Relaxed crystal structures

TlPb2LuS4 (Cmmm), relaxed in r2SCAN+rVV10:
{"group": "Cmmm", "cell": {"a": 11.768, "b": 8.591, "c": 4.029}, "sites": [["Lu", "2a", 0, 0, 0], ["Tl", "2b", 0.5, 0, 0], ["Pb", "4f", 0.25, 0.25, 0.5], ["S", "4g", 0.2297, 0, 0], ["S", "4j", 0, 0.2116, 0.5]]}

TlLuSn2S4 (Cmmm), relaxed in r2SCAN+rVV10:
{"group": "Cmmm", "cell": {"a": 11.61, "b": 8.472, "c": 3.977}, "sites": [["Lu", "2a", 0, 0, 0], ["Tl", "2b", 0.5, 0, 0], ["Sn", "4f", 0.25, 0.25, 0.5], ["S", "4g", 0.232, 0, 0], ["S", "4j", 0, 0.2142, 0.5]]}

TlPb2ScS4 (Cmmm), relaxed in r2SCAN+rVV10:
{"group": "Cmmm", "cell": {"a": 11.635, "b": 8.556, "c": 3.963}, "sites": [["Sc", "2a", 0, 0, 0], ["Tl", "2b", 0.5, 0, 0], ["Pb", "4f", 0.25, 0.25, 0.5], ["S", "4g", 0.2256, 0, 0], ["S", "4j", 0, 0.2055, 0.5]]}

TlPb2ScS4 (R-3m), relaxed in r2SCAN+rVV10:
{"group": "R-3m", "cell": {"a": 3.942, "c": 44.654}, "sites": [["Sc", "3a", 0, 0, 0], ["Tl", "3b", 0, 0, 0.5], ["Pb", "6c", 0, 0, 0.2511], ["S", "6c", 0, 0, 0.1174], ["S", "6c", 0, 0, 0.3635]]}

Tl2Cd2Hf3S9 (C2/m), relaxed in r2SCAN+rVV10:
{"group": "C2/m", "cell": {"a": 13.349, "b": 3.713, "c": 14.737, "beta": 100.19}, "sites": [["Tl", "4i", 0.2357, 0, 0.3507], ["Cd", "4i", 0.6464, 0, 0.0574], ["Hf", "4i", 0.9465, 0, 0.1764], ["Hf", "2c", 0, 0, 0.5], ["S", "2a", 0, 0, 0], ["S", "4i", 0.9157, 0, 0.3274], ["S", "4i", 0.3116, 0, 0.109], ["S", "4i", 0.5758, 0, 0.2068], ["S", "4i", 0.6186, 0, 0.4702]]}

TlCuTa2S4 (P3m1), relaxed in r2SCAN+rVV10:
{"group": "P3m1", "cell": {"a": 3.345, "c": 15.209}, "sites": [["Tl", "1c", "2/3", "1/3", 0], ["S", "1a", 0, 0, 0.1861], ["Ta", "1b", "1/3", "2/3", 0.2875], ["S", "1a", 0, 0, 0.3923], ["Cu", "1b", "1/3", "2/3", 0.4755], ["S", "1b", "1/3", "2/3", 0.6188], ["Ta", "1a", 0, 0, 0.7201], ["S", "1b", "1/3", "2/3", 0.8219]]}

TlCuTa2S4 (R3m), relaxed in r2SCAN+rVV10:
{"group": "R3m", "cell": {"a": 3.34, "c": 47.194}, "sites": [["Tl", "3a", 0, 0, 0], ["S", "3a", 0, 0, 0.0657], ["Ta", "3a", 0, 0, 0.7649], ["S", "3a", 0, 0, 0.1321], ["Cu", "3a", 0, 0, 0.8256], ["S", "3a", 0, 0, 0.8718], ["Ta", "3a", 0, 0, 0.2379], ["S", "3a", 0, 0, 0.9371]]}
